Relaxed crystal structures

MoFeBe (Imma), relaxed in r2SCAN:
{"group": "Imma", "cell": {"a": 4.628, "b": 4.608, "c": 6.473}, "sites": [["Mo", "4e", 0, 0.25, 0.6185], ["Fe", "4a", 0, 0, 0], ["Be", "4c", 0.25, 0.25, 0.25]]}

Li4TiMo12S16 (P-1), relaxed in r2SCAN:
{"group": "P-1", "cell": {"a": 8.62, "b": 9.191, "c": 8.847, "alpha": 67.31, "beta": 66.67, "gamma": 66.46}, "sites": [["Ti", "1a", 0, 0, 0], ["Mo", "2i", 0.6075, 0.9349, 0.8001], ["Mo", "2i", 0.2965, 0.1178, 0.9307], ["Mo", "2i", 0.4186, 0.8081, 0.1075], ["Mo", "2i", 0.1125, 0.4357, 0.2964], ["Mo", "2i", 0.7881, 0.6045, 0.4396], ["Mo", "2i", 0.9356, 0.302, 0.6058], ["S", "2i", 0.494, 0.2266, 0.6493], ["S", "2i", 0.1236, 0.9938, 0.2317], ["S", "2i", 0.7241, 0.6563, 0.9795], ["S", "2i", 0.3233, 0.8748, 0.8485], ["S", "2i", 0.9847, 0.7194, 0.1473], ["S", "2i", 0.6405, 0.478, 0.7358], ["S", "2i", 0.2436, 0.1623, 0.471], ["S", "2i", 0.8485, 0.3629, 0.3483], ["Li", "2i", 0.3254, 0.5991, 0.8409], ["Li", "2i", 0.2068, 0.8949, 0.5743]]}

MoCrSi (Pnma), relaxed in r2SCAN:
{"group": "Pnma", "cell": {"a": 6.308, "b": 3.456, "c": 7.515}, "sites": [["Mo", "4c", 0.0363, 0.25, 0.6649], ["Cr", "4c", 0.1313, 0.25, 0.054], ["Si", "4c", 0.7545, 0.25, 0.141]]}

Mo6FeCo2B6 (Immm), relaxed in r2SCAN:
{"group": "Immm", "cell": {"a": 7.104, "b": 4.573, "c": 9.43}, "sites": [["Fe", "2a", 0, 0, 0], ["Co", "4i", 0, 0, 0.3307], ["Mo", "4f", 0.2011, 0.5, 0], ["Mo", "8m", 0.2982, 0, 0.1656], ["B", "4h", 0, 0.2918, 0.5], ["B", "8l", 0, 0.3008, 0.1677]]}

Mo6Fe5BeB6 (Pmn21), relaxed in r2SCAN:
{"group": "Pmn2_1", "cell": {"a": 9.428, "b": 5.731, "c": 6.872}, "sites": [["Mo", "2a", 0, 0.7817, 0.675], ["Mo", "4b", 0.3341, 0.7839, 0.669], ["Mo", "2a", 0, 0.2759, 0.8361], ["Mo", "4b", 0.3343, 0.2815, 0.8282], ["Be", "2a", 0, 0.8901, 0.0556], ["Fe", "4b", 0.3358, 0.8898, 0.0589], ["Fe", "2a", 0, 0.3921, 0.443], ["Fe", "4b", 0.3356, 0.3859, 0.4439], ["B", "2a", 0, 0.5175, 0.1335], ["B", "4b", 0.3322, 0.5124, 0.1361], ["B", "2a", 0, 0.0112, 0.3555], ["B", "4b", 0.3336, 0.0155, 0.3704]]}

Mo6Fe5BeB6 (P21/m), relaxed in r2SCAN:
{"group": "P2_1/m", "cell": {"a": 5.734, "b": 9.429, "c": 6.864, "beta": 90.07}, "sites": [["Mo", "2e", 0.0339, 0.75, 0.6731], ["Mo", "4f", 0.0316, 0.0835, 0.6723], ["Mo", "2e", 0.5254, 0.75, 0.835], ["Mo", "4f", 0.5348, 0.0846, 0.831], ["Be", "2e", 0.1408, 0.75, 0.0555], ["Fe", "4f", 0.1351, 0.0881, 0.0555], ["Fe", "2e", 0.6411, 0.75, 0.4432], ["Fe", "4f", 0.6405, 0.0837, 0.4413], ["B", "2e", 0.766, 0.75, 0.1342], ["B", "4f", 0.7655, 0.0827, 0.1276], ["B", "2e", 0.2616, 0.75, 0.3549], ["B", "4f", 0.2614, 0.0836, 0.362]]}

Mo3Fe3CH2 (Fd-3m), relaxed in r2SCAN:
{"group": "Fd-3m", "origin": 2, "cell": {"a": 11.35}, "sites": [["Mo", "48f", 0.3258, 0.125, 0.125], ["Fe", "32e", 0.2958, 0.2958, 0.2958], ["Fe", "16d", 0.5, 0.5, 0.5], ["C", "16c", 0, 0, 0], ["H", "32e", 0.2058, 0.2058, 0.2058]]}

Mo3MnFe2NH2 (Fd-3m), relaxed in r2SCAN:
{"group": "Fd-3m", "origin": 2, "cell": {"a": 11.352}, "sites": [["Mo", "48f", 0.3256, 0.125, 0.125], ["Fe", "32e", 0.2965, 0.2965, 0.2965], ["Mn", "16d", 0.5, 0.5, 0.5], ["N", "16c", 0, 0, 0], ["H", "32e", 0.2078, 0.2078, 0.2078]]}
